Relaxed structures from a DFT study of a free-standing (100) film of 6 cation layers cut from non-polar orthorhombic (Pbcn) ZrO2; indexed on a 5.0 × 5.6 × 5.2 Å cell, at +1.5% biaxial strain, bare

They can include metastable forms, forms that only their symmetry keeps from distorting, and reference structures, such as a clean host or a free molecule. Many lattices were held, and may come from another functional. Learned potentials proposed many of the starting structures, and made any amorphous part.

A bulk crystal (ZrO2), relaxed in r2SCAN+rVV10 with the lattice of the film's plane held:
{"group": "Pbcn", "cell": {"a": 4.965, "b": 5.699, "c": 5.261}, "sites": [["O", "8d", 0.2267, 0.101, 0.9287], ["Zr", "4c", 0, 0.1876, 0.25]]}

A film (24 O and 12 Zr atoms), relaxed in r2SCAN+rVV10:
36
Lattice="5.2608 0 0 0 5.6993 0 0 0 28.5" pbc="T T F"
O 0.407 0.524 7.005
O 3.037 5.178 7.005
Zr 4.087 0.839 8.062
Zr 1.456 4.863 8.062
O 2.278 0.529 9.285
O 4.88 2.337 9.321
O 2.25 3.366 9.321
O 4.908 5.174 9.285
Zr 1.246 1.829 10.516
Zr 3.877 3.873 10.516
O 2.975 2.258 11.633
O 0.345 3.444 11.633
O 0.36 0.613 11.908
O 2.99 5.089 11.908
Zr 3.903 1.054 13.011
Zr 1.273 4.649 13.011
O 2.213 0.575 14.144
O 4.843 5.127 14.144
O 4.843 2.277 14.356
O 2.213 3.425 14.356
Zr 1.273 1.799 15.489
Zr 3.903 3.903 15.489
O 2.99 2.239 16.592
O 0.36 3.463 16.592
O 0.345 0.594 16.867
O 2.975 5.108 16.867
Zr 3.877 1.024 17.984
Zr 1.246 4.679 17.984
O 2.25 0.516 19.179
O 4.908 2.324 19.214
O 2.278 3.378 19.214
O 4.88 5.186 19.179
Zr 1.456 2.013 20.438
Zr 4.087 3.689 20.438
O 3.037 2.329 21.495
O 0.407 3.374 21.495
